Relaxed surfaces of Na2Sr3LaSi5Zn4Cu (R3m)

Miller indices refer to the conventional cell with roughly a = 4.3 Å, c = 68.1 Å. A slab's termination, or an adsorbate's site, needn't be the most stable one. Unless it was free, the lattice is the bulk crystal's, which may come from another functional.

A (01-18) slab (4 Cu, 4 La, 8 Na, 20 Si, 12 Sr and 16 Zn atoms), relaxed in r2SCAN+rVV10 with the first 24 atoms held:
64
Lattice="4.2719 0 0 0 24.7395 0 0 0 29.0305" pbc="T T F"
Si 0 22.321 12.41
Si 2.136 7.276 12.591
Si 0 16.586 12.606
Sr 0 4.697 12.815
Sr 2.136 14.016 12.833
Na 2.136 20.3 12.876
Si 2.136 2.157 13.055
Si 0 11.52 13.092
Zn 0 1.662 14.184
Cu 2.136 11.081 14.246
Na 2.136 17.627 14.403
Sr 2.136 23.863 14.425
La 0 8.815 14.605
Zn 0 21.315 14.662
Zn 2.136 6.343 14.875
Zn 0 15.606 14.869
Si 2.136 20.846 15.803
Si 0 5.8 15.984
Si 2.136 15.111 15.998
Sr 2.136 3.222 16.207
Sr 0 12.54 16.225
Na 0 18.824 16.268
Si 0 0.682 16.448
Si 2.136 10.045 16.485
La 0 11.597 7.954
Zn 2.136 9.381 8.224
Zn 0 24.15 8.166
Zn 0 18.351 8.383
Si 2.136 23.802 8.988
Na 0 21.504 9.129
Sr 2.136 6.137 9.236
Si 0 8.769 9.222
Si 2.136 18.052 9.185
Sr 0 15.35 9.516
Si 2.136 12.869 9.66
Si 0 3.919 9.812
Zn 2.136 3.279 10.776
Cu 0 12.472 10.861
Sr 0 0.765 10.991
Na 0 19.193 11.146
Zn 2.136 22.773 11.192
La 2.136 10.173 11.294
Zn 0 7.632 11.421
Zn 2.136 17.081 11.478
Zn 2.136 0.303 17.611
Cu 0 9.628 17.633
Sr 0 22.402 17.764
Na 0 16.251 17.857
La 2.136 7.177 17.995
Zn 2.136 19.8 18.059
Zn 0 4.759 18.268
Zn 2.136 14.246 18.322
Si 2.136 4.159 19.215
Si 0 19.401 19.27
Si 0 13.735 19.46
Sr 2.136 11.15 19.582
Sr 0 1.912 19.771
Si 0 8.689 19.793
Si 2.136 24.018 19.889
Na 2.136 17.366 20
Cu 2.136 8.343 20.683
Zn 0 23.467 20.737
Sr 2.136 20.97 21.036
Na 2.136 14.196 21.42

A (11-23) slab (5 Cu, 5 La, 10 Na, 25 Si, 15 Sr and 20 Zn atoms), relaxed in r2SCAN+rVV10 with the first 30 atoms held:
80
Lattice="7.3992 0 0 -1.2332 22.7876 0 0 0 26.0603" pbc="T T F"
Sr 3.7 7.702 11.059
Si 1.233 9.968 11.272
Zn 6.166 10.023 11.277
La 3.7 12.173 11.48
Si 6.166 14.042 11.656
Cu 1.233 14.099 11.661
Sr 3.7 16.217 11.861
Si 1.233 18.474 12.073
Zn 6.166 18.477 12.073
Na 3.7 20.138 12.23
Na 6.166 21.972 12.402
Zn 2.466 0.821 12.557
Si 4.933 0.845 12.559
Sr 0 3.052 12.767
Si 2.466 5.278 12.976
Zn 4.933 5.275 12.976
Sr 0 7.502 13.186
Zn 2.466 9.823 13.404
Si 4.933 9.768 13.399
La 0 11.973 13.606
Si 2.466 13.841 13.782
Cu 4.933 13.899 13.788
Sr 0 16.017 13.987
Zn 2.466 18.277 14.2
Si 4.933 18.274 14.2
Na 0 19.938 14.356
Na 2.466 21.771 14.529
Si 1.233 0.645 14.685
Zn 6.166 0.621 14.683
Sr 3.7 2.852 14.893
Na 2.793 22.171 6.192
Na -0.812 22.517 7.799
Si 1.404 20.439 8.147
Si 5.173 1.219 8.204
Sr 0.042 3.442 8.53
Si 2.293 5.719 8.649
Zn 3.071 0.235 8.938
Sr -0.014 7.885 8.921
Zn -0.638 19.586 8.911
Zn 4.587 5.612 9.015
Na 4.127 21.113 8.966
Si 5.116 10.171 9.143
Zn 2.773 10.222 9.378
La -0.077 12.348 9.413
Si 2.326 14.073 9.525
Sr 0.065 16.428 9.707
Cu 4.643 14.32 9.829
Zn 2.469 18.918 9.84
Si 4.94 18.51 9.982
Zn 6.141 0.93 10.397
Si 1.235 1.114 10.471
Sr 3.686 3.088 10.513
Zn 1.32 5.457 10.843
Si 6.218 5.471 10.823
Na 1.002 21.143 10.919
Zn 1.31 5.12 15.113
Si 6.207 5.128 15.159
Sr 3.605 7.504 15.507
Si 1.163 9.659 15.5
Zn 6.141 9.682 15.508
La 3.688 11.66 15.562
Cu 1.324 13.635 15.894
Si 6.282 13.691 15.944
Sr 3.705 15.866 16.089
Zn 6.356 18.101 16.096
Si 1.275 18.012 16.427
Zn 2.772 0.447 16.596
Si 5.084 0.404 16.91
Zn 4.567 4.953 16.946
Na -1.128 21.518 16.909
Sr 0.017 2.663 17.065
Si 2.271 4.953 17.311
Na 3.062 20.177 17.314
Sr 0.008 7.187 17.456
Cu 4.834 13.557 17.73
Si 5.191 9.517 17.754
La 0.102 11.503 17.76
Si 2.546 13.343 18.103
Sr 0.257 15.558 18.146
Zn 3.847 11.318 18.515

A (11-20) slab (5 Cu, 5 La, 10 Na, 25 Si, 15 Sr and 20 Zn atoms), relaxed in r2SCAN+rVV10 with the first 16 atoms held:
80
Lattice="7.3992 0 0 2.4664 22.6873 0 0 0 24.1839" pbc="T T F"
Zn 2.466 1.629 12.092
Si 4.933 1.653 12.092
Sr 7.399 3.87 12.092
Si 2.466 6.106 12.092
Zn 4.933 6.102 12.092
Sr 7.399 8.34 12.092
Si 4.933 10.615 12.092
Zn 2.466 10.671 12.092
La 7.399 12.83 12.092
Si 2.466 14.707 12.092
Cu 4.933 14.765 12.092
Sr 7.399 16.892 12.092
Zn 2.466 19.162 12.092
Si 4.933 19.159 12.092
Na 7.399 20.83 12.092
Na 2.466 22.672 12.092
Na 6.267 21.874 6.105
Zn 3.769 12.606 7.117
Na 2.774 22.603 7.511
Si 5.164 1.521 7.631
Si 2.271 6.165 7.743
Si 5.171 10.769 7.748
Si 2.486 14.599 7.746
Si 5.162 19.567 7.745
Sr 7.427 3.867 7.822
Sr 7.412 8.427 7.801
Sr 7.436 17.013 7.79
La 7.478 12.76 7.885
Zn 4.562 6.14 8.127
Cu 4.802 14.723 8.127
Zn 2.909 19.474 8.327
Zn 2.991 1.219 8.416
Na 7.469 21.486 8.867
Sr 3.604 8.556 9.794
Zn 6.075 1.502 9.914
Si 1.197 1.66 9.941
Zn 1.314 6.139 9.947
Si 6.206 6.158 9.909
Si 6.297 14.755 9.905
Sr 3.696 3.829 9.967
Si 1.173 10.704 9.957
Zn 6.154 10.719 9.986
Cu 8.709 14.721 9.956
Sr 3.738 16.877 9.952
Si 8.639 19.05 9.968
Zn 6.134 19.14 9.956
La 3.672 12.692 10.067
Na 4.31 21.372 10.131
La 3.672 12.692 14.117
Na 4.31 21.372 14.053
Si 1.197 1.66 14.243
Sr 3.696 3.829 14.216
Zn 1.314 6.139 14.237
Si 1.173 10.704 14.227
Zn 6.154 10.719 14.197
Cu 8.709 14.721 14.227
Sr 3.738 16.877 14.232
Si 8.639 19.05 14.216
Zn 6.134 19.14 14.228
Zn 6.075 1.502 14.269
Si 6.206 6.158 14.275
Si 6.297 14.755 14.279
Sr 3.604 8.556 14.39
Na 7.469 21.486 15.317
Zn 2.991 1.219 15.767
Zn 2.909 19.474 15.857
Zn 4.562 6.14 16.057
Cu 4.802 14.723 16.057
La 7.478 12.76 16.299
Sr 7.427 3.867 16.362
Si 2.271 6.165 16.441
Sr 7.412 8.427 16.383
Si 5.171 10.769 16.436
Si 2.486 14.599 16.437
Sr 7.436 17.013 16.393
Si 5.162 19.567 16.439
Si 5.164 1.521 16.553
Na 2.774 22.603 16.672
Zn 3.769 12.606 17.067
Na 6.267 21.874 18.079

A (11-26) slab (5 Cu, 5 La, 10 Na, 25 Si, 15 Sr and 20 Zn atoms), relaxed in r2SCAN+rVV10 with the first 29 atoms held:
80
Lattice="7.3992 0 0 2.4664 23.086 0 0 0 25.8191" pbc="T T F"
Si 2.466 12.872 11.194
Cu 4.933 12.929 11.205
Sr 3.7 1.827 11.288
Sr 7.399 15.02 11.599
Zn 1.233 4.021 11.701
Si 6.166 4.024 11.702
Si 4.933 17.247 12.018
Zn 2.466 17.25 12.019
Sr 3.7 6.22 12.115
Na 7.399 18.89 12.327
Si 1.233 8.456 12.536
Zn 6.166 8.51 12.547
Na 2.466 20.7 12.668
La 3.7 10.632 12.946
Zn 4.933 22.315 12.972
Si 7.399 22.339 12.977
Si 6.166 12.477 13.293
Cu 8.632 12.534 13.304
Sr 7.399 1.432 13.387
Sr 3.7 14.624 13.698
Si 2.466 3.629 13.801
Zn 4.933 3.626 13.8
Zn 6.166 16.855 14.118
Si 8.632 16.852 14.117
Sr 7.399 5.824 14.214
Na 3.7 18.494 14.427
Zn 2.466 8.115 14.646
Si 4.933 8.06 14.635
Na 6.166 20.304 14.767
Na 6.483 21.497 6.552
Sr 3.429 7.046 8.022
Na 2.899 21.672 8.187
Si 5.108 19.558 8.288
Si 1.285 9.23 8.355
Zn 6.385 9.966 8.523
Si 5.177 0.092 8.689
La 3.492 11.349 8.793
Si 6.041 12.796 8.975
Zn 3.072 18.62 8.965
Sr 7.434 2.259 9.199
Na 7.813 20.189 9.213
Cu 8.304 13.196 9.418
Zn 5.549 22.19 9.363
Sr 3.787 15.373 9.477
Si 2.346 4.523 9.554
Zn 4.692 4.39 9.801
Zn 6.164 17.889 9.83
Sr 7.354 6.696 9.935
Si 8.642 17.46 9.929
Si 4.879 8.856 10.368
Zn 2.407 8.85 10.464
Zn 8.598 22.666 10.843
Si 3.708 22.861 10.938
La 7.423 10.955 11.038
Na 4.71 20.036 11.097
La 7.431 10.261 15.001
Zn 8.583 21.838 15.109
Si 3.652 21.848 15.166
Sr 3.698 0.981 15.41
Si 2.546 12.161 15.422
Cu 4.965 12.169 15.358
Sr 7.365 14.318 15.786
Zn 1.291 3.201 15.944
Si 6.225 3.241 15.863
Zn 2.651 16.514 15.984
Si 4.962 16.427 16.311
Sr 3.545 5.487 16.437
Zn 6.462 7.816 16.52
Si 1.401 7.83 16.755
Zn 5.232 21.568 17.001
La 3.682 9.866 17.082
Na 2.557 19.772 17.148
Cu 8.413 11.909 17.201
Si 7.543 21.448 17.3
Si 6.106 11.627 17.441
Na 6.709 18.488 17.451
Sr 7.355 0.671 17.65
Zn 4.628 2.865 17.602
Sr 3.916 13.849 17.818
Si 2.364 2.65 18.013

A (11-23) slab (5 Cu, 5 La, 10 Na, 25 Si, 15 Sr and 20 Zn atoms), relaxed in r2SCAN+rVV10 with the first 30 atoms held:
80
Lattice="7.3992 0 0 -1.2332 22.7876 0 0 0 26.1002" pbc="T T F"
La 3.7 12.573 11.151
Si 6.166 14.442 11.327
Cu 1.233 14.5 11.332
Sr 3.7 16.618 11.531
Si 1.233 18.874 11.744
Zn 6.166 18.878 11.744
Na 3.7 20.539 11.9
Na 6.166 22.372 12.073
Zn 2.466 1.221 12.227
Si 4.933 1.245 12.229
Sr 0 3.453 12.437
Si 2.466 5.679 12.647
Zn 4.933 5.675 12.647
Sr 0 7.903 12.856
Zn 2.466 10.223 13.075
Si 4.933 10.168 13.07
La 0 12.373 13.277
Si 2.466 14.242 13.453
Cu 4.933 14.299 13.459
Sr 0 16.418 13.658
Zn 2.466 18.678 13.871
Si 4.933 18.674 13.87
Na 0 20.338 14.027
Na 2.466 22.172 14.2
Si 1.233 1.045 14.356
Zn 6.166 1.021 14.354
Sr 3.7 3.252 14.564
Zn 1.233 5.475 14.773
Si 6.166 5.478 14.773
Sr 3.7 7.702 14.983
Na 0.256 0.327 7.336
Si 5.112 1.647 7.813
Sr 0.006 3.856 8.221
Si 2.266 6.122 8.332
Na 3.761 21.459 8.287
Zn 3.017 1.083 8.598
Sr -0.035 8.308 8.57
Zn 4.557 6.045 8.694
Si 5.088 10.564 8.826
Zn 2.737 10.666 9.014
La -0.099 12.754 9.079
Si 2.314 14.488 9.186
Sr 0.008 16.841 9.384
Cu 4.633 14.711 9.496
Si 5.108 19.106 9.521
Na 0.191 20.921 9.742
Zn 2.788 19.015 9.866
Zn 6.036 1.27 10.032
Si 1.181 1.361 10.093
Sr 3.684 3.593 10.314
Zn 1.302 5.884 10.518
Si 6.205 5.875 10.494
Sr 3.667 8.157 10.739
Si 1.173 10.391 10.879
Zn 6.125 10.357 10.969
Si 1.172 9.993 15.145
Zn 6.14 10.04 15.168
La 3.673 12.024 15.242
Cu 1.304 14 15.573
Si 6.279 14.011 15.602
Sr 3.752 16.154 15.739
Si 1.184 18.466 16.051
Zn 6.058 18.509 16.051
Zn 2.791 0.852 16.268
Si 5.096 0.874 16.575
Zn 4.564 5.306 16.638
Na 3.609 20.556 16.579
Na -1.098 22.036 16.556
Sr 0.011 3.061 16.738
Si 2.256 5.306 16.948
Sr 0.049 7.58 17.104
Si 5.17 9.829 17.384
La 0.067 11.843 17.435
Cu 4.78 13.836 17.385
Si 2.471 13.618 17.749
Zn 2.812 18.221 17.81
Sr 0.042 15.939 17.908
Zn 3.761 11.591 18.169
Si 5.077 18.084 18.22
Na 0.065 19.577 18.749

A (1 0 -1 22) slab (5 Cu, 5 La, 10 Na, 25 Si, 15 Sr and 20 Zn atoms), relaxed in r2SCAN+rVV10 with the first 36 atoms held:
80
Lattice="4.2719 0 0 0 35.3662 0 0 0 29.863" pbc="T T F"
Si 2.136 19.762 12.55
Zn 0 11.71 12.567
Si 0 34.025 12.795
Na 0 14.672 12.869
Sr 0 30.674 12.958
Si 0 27.348 13.089
Si 2.136 12.654 13.36
Sr 2.136 9.308 13.517
Si 2.136 6.014 13.611
Zn 2.136 28.292 13.883
Sr 2.136 24.968 14.013
Zn 2.136 21.638 14.151
Zn 0 0.586 14.334
La 0 3.864 14.26
Cu 0 6.997 14.358
Na 0 19.638 14.621
Zn 2.136 14.548 14.94
Si 0 22.6 14.923
Si 2.136 1.497 15.168
Na 2.136 17.51 15.242
Sr 2.136 33.512 15.331
Si 2.136 30.187 15.463
Si 0 15.492 15.734
Sr 0 12.146 15.89
Si 0 8.852 15.984
Zn 0 31.13 16.256
Sr 0 27.806 16.387
Zn 0 24.476 16.524
La 2.136 6.702 16.633
Zn 2.136 3.425 16.708
Cu 2.136 9.835 16.731
Na 2.136 22.476 16.994
Zn 0 17.386 17.313
Si 2.136 25.438 17.296
Si 0 4.335 17.541
Sr 0 0.983 17.704
Zn 0 6.171 8.044
Na 0 9.108 8.008
Si 2.136 6.932 8.578
Sr 2.136 3.541 8.84
Si 2.136 0.304 9.099
La 0 33.619 9.473
Cu 0 1.318 9.653
Zn 0 30.316 9.867
Zn 2.136 8.899 10.172
Si 2.136 31.25 10.309
Na 2.136 11.954 10.444
Sr 2.136 27.774 10.615
Si 0 9.816 10.944
Na 2.136 17.169 10.881
Si 2.136 24.504 10.875
Si 0 3.225 11.22
Sr 0 6.49 11.205
Sr 0 22.192 11.517
Zn 0 25.429 11.473
Zn 2.136 33.207 11.873
La 2.136 1.062 11.973
Cu 2.136 4.2 11.976
Zn 0 18.867 11.965
Si 0 33.067 17.818
Si 2.136 18.307 18.013
Sr 2.136 14.981 18.162
Si 2.136 11.697 18.364
Sr 2.136 30.616 18.735
Zn 2.136 33.896 18.703
Cu 0 12.371 18.872
Zn 2.136 27.266 18.945
Zn 0 6.238 19.089
La 0 9.368 19.135
Na 0 19.704 19.288
Na 0 25.19 19.436
Si 2.136 7.239 19.702
Si 0 28.217 19.688
Sr 2.136 3.902 20.01
Si 2.136 0.516 20.284
Zn 0 1.348 20.794
Zn 0 30.209 21.249
Sr 0 33.433 21.314
Si 2.136 31.193 21.803
Na 2.136 28.203 21.861

A (10-17) slab (3 Cu, 3 La, 6 Na, 15 Si, 9 Sr and 12 Zn atoms), relaxed in r2SCAN+rVV10 with the first 18 atoms held:
48
Lattice="4.2719 0 0 -2.136 24.2741 0 0 0 25.6563" pbc="T T F"
Zn 0 6.581 10.921
Sr 2.136 9.11 11.278
Cu 2.136 15.992 11.298
Zn 2.136 1.961 11.359
Zn 0 11.727 11.602
Sr 0 18.419 11.694
Zn 2.136 20.98 12.039
Si 0 2.422 12.503
Si 2.136 12.114 12.774
Sr 2.136 4.933 12.867
La 0 14.623 13.139
Si 0 7.461 13.225
Si 0 21.415 13.193
Si 2.136 16.816 13.624
Na 2.136 23.416 13.751
Na 2.136 1.301 14.249
Zn 2.136 7.896 14.379
Sr 0 10.426 14.736
Sr 0 7.824 7.948
Cu 0 14.767 8.119
Zn 0 0.753 8.189
Zn 2.136 10.253 8.328
Sr 2.136 17.172 8.309
Na 0 22.455 8.658
Zn 0 19.62 8.846
Si 2.136 1.162 8.973
Si 0 10.945 9.223
Sr 0 3.733 9.386
Si 2.136 20.252 9.633
Si 2.136 6.172 9.706
La 2.136 13.221 9.764
Si 0 15.609 10.24
Na 2.136 23.936 10.889
Cu 0 17.24 14.688
Zn 0 3.285 14.794
Zn 2.136 13.037 15.082
Sr 2.136 19.756 15.161
Zn 0 22.383 15.511
Si 2.136 3.726 15.956
Si 0 13.626 16.072
Sr 0 6.016 16.45
Si 2.136 22.754 16.602
Si 2.136 8.659 16.711
La 2.136 15.797 16.703
Si 0 17.991 16.851
Na 0 1.508 17.194
Zn 0 9.04 17.524
Na 0 20.93 18.078

A (01-12) slab (6 Cu, 6 La, 12 Na, 30 Si, 18 Sr and 24 Zn atoms), relaxed in r2SCAN+rVV10 with the first 36 atoms held:
96
Lattice="8.5439 0 0 0 22.821 0 0 0 26.6738" pbc="T T F"
Si 2.136 18.38 11.498
Si 6.408 18.38 11.498
Sr 0 7.491 11.555
Sr 4.272 7.491 11.555
La 0 11.955 12.04
La 4.272 11.955 12.04
Zn 2.136 0.686 12.055
Zn 6.408 0.686 12.055
Si 2.136 5.137 12.539
Si 6.408 5.137 12.539
Sr 0 15.994 12.479
Sr 4.272 15.994 12.479
Na 0 19.909 12.905
Na 4.272 19.909 12.905
Zn 2.136 9.675 13.032
Zn 6.408 9.675 13.032
Si 0 0.577 13.284
Si 4.272 0.577 13.284
Si 2.136 13.688 13.469
Si 6.408 13.688 13.469
Zn 0 5 13.765
Zn 4.272 5 13.765
Zn 2.136 18.117 13.95
Zn 6.408 18.117 13.95
Si 0 9.487 14.252
Si 4.272 9.487 14.252
Na 2.136 21.606 14.33
Na 6.408 21.606 14.33
Sr 2.136 2.648 14.749
Sr 6.408 2.648 14.749
Cu 0 13.612 14.701
Cu 4.272 13.612 14.701
Sr 2.136 7.091 15.233
Sr 6.408 7.091 15.233
Si 0 17.98 15.176
Si 4.272 17.98 15.176
Sr 2.134 7.886 7.841
Sr 6.408 7.885 7.84
Si 0.026 18.578 7.911
Na 2.124 20.55 8.35
Na 6.457 20.546 8.368
La 6.408 12.216 8.549
La 2.136 12.217 8.551
Zn 0.003 0.86 8.685
Zn 4.275 0.862 8.685
Sr 2.071 16.424 8.834
Sr 6.482 16.443 8.837
Si 0 5.908 8.888
Si 4.272 5.911 8.887
Zn 8.543 9.972 9.249
Zn 4.27 9.962 9.273
Si 2.141 0.813 9.567
Si 6.408 0.81 9.566
Si 4.274 14.028 9.729
Si 8.542 13.988 9.745
Zn 2.136 5.574 10.02
Zn 6.408 5.574 10.019
Zn 0 18.537 10.254
Zn 4.274 18.56 10.358
Si 2.122 9.985 10.595
Si 6.417 9.992 10.593
Na 0.01 21.666 10.667
Na 4.275 21.739 10.736
Sr 0.001 3.183 10.902
Sr 4.272 3.19 10.901
Cu 2.142 14.001 11.013
Cu 6.403 14.01 11.015
La 6.272 11.495 15.494
La 2.319 11.465 15.594
Zn 4.284 0.233 15.791
Zn 8.533 0.232 15.791
Sr 6.403 15.748 16.199
Si 4.278 4.786 16.259
Si 8.538 4.797 16.264
Sr 2.064 15.538 16.289
Na 2.17 20.104 16.432
Zn 8.518 9.729 16.67
Na 6.392 19.644 16.741
Si 6.407 0.104 17.111
Si 2.137 0.311 17.05
Si 4.328 13.606 17.115
Si 0.093 12.908 17.159
Zn 2.137 4.509 17.26
Zn 6.407 4.511 17.29
Zn 0.58 18.144 17.495
Zn 3.67 18.082 17.496
Cu 6.511 13.249 17.992
Cu 2.426 12.712 18.203
Sr 4.296 2.222 18.292
Sr 8.52 2.222 18.293
Si 7.251 11.023 18.378
Si 1.063 10.896 18.473
Zn 4.722 11.698 18.528
Na 0.284 21.207 18.687
Na 3.973 21.207 18.724
Si 2.121 18.562 19.149

A (0 1 -1 11) slab (4 Cu, 4 La, 8 Na, 20 Si, 12 Sr and 16 Zn atoms), relaxed in r2SCAN+rVV10 with the first 27 atoms held:
64
Lattice="4.2719 0 0 2.136 26.4335 0 0 0 28.3254" pbc="T T F"
Si 2.136 0.811 11.828
Sr 4.272 3.361 11.916
Si 2.136 5.947 12.025
Na 4.272 17.878 11.975
Zn 2.136 15.814 12.178
Zn 2.136 21.503 12.706
Sr 4.272 24.059 12.798
Zn 4.272 0.175 12.885
Si 4.272 10.091 13.067
Sr 2.136 12.6 13.13
Si 4.272 15.178 13.235
Si 4.272 20.891 13.777
Na 2.136 18.826 13.979
Zn 2.136 4.728 14.171
La 4.272 7.215 14.22
Cu 2.136 9.508 14.155
Si 2.136 25.345 15.003
Sr 2.136 1.462 15.091
Si 4.272 4.048 15.201
Na 2.136 15.98 15.151
Zn 4.272 13.915 15.353
Zn 4.272 19.604 15.881
Sr 2.136 22.161 15.973
Zn 4.272 24.71 16.06
Si 2.136 8.193 16.242
Sr 4.272 10.701 16.305
Si 2.136 13.279 16.41
Zn 2.136 8.586 7.98
La 4.272 10.851 8.015
Na 2.136 19.949 8.438
Sr 2.136 5.208 8.581
Si 4.272 2.88 8.801
Si 4.272 7.85 8.868
Zn 4.272 17.821 9.203
Zn 2.136 2.158 9.695
Zn 4.272 23.328 9.679
Sr 2.136 26.115 9.657
Si 2.136 11.92 9.84
Sr 4.272 14.494 9.95
Si 2.136 17.092 9.958
Si 2.136 22.743 10.451
Na 4.272 20.595 10.763
Zn 4.272 6.493 10.936
Cu 4.272 11.376 10.988
La 2.136 9.024 11.113
Si 2.136 18.986 16.941
Na 4.272 16.836 17.186
Zn 4.272 2.746 17.339
La 2.136 5.199 17.369
Cu 4.272 7.674 17.352
Si 2.136 2.022 18.192
Si 4.272 23.468 18.25
Sr 2.136 26.144 18.431
Zn 2.136 12.035 18.533
Na 4.272 14.255 18.928
Zn 2.136 22.857 19
Zn 2.136 17.638 19.1
Sr 4.272 20.143 19.114
Si 4.272 6.451 19.359
Si 4.272 11.321 19.392
Sr 2.136 8.957 19.62
Si 4.272 17.101 20.124
Cu 2.136 5.987 20.196
Na 2.136 16.138 21.758
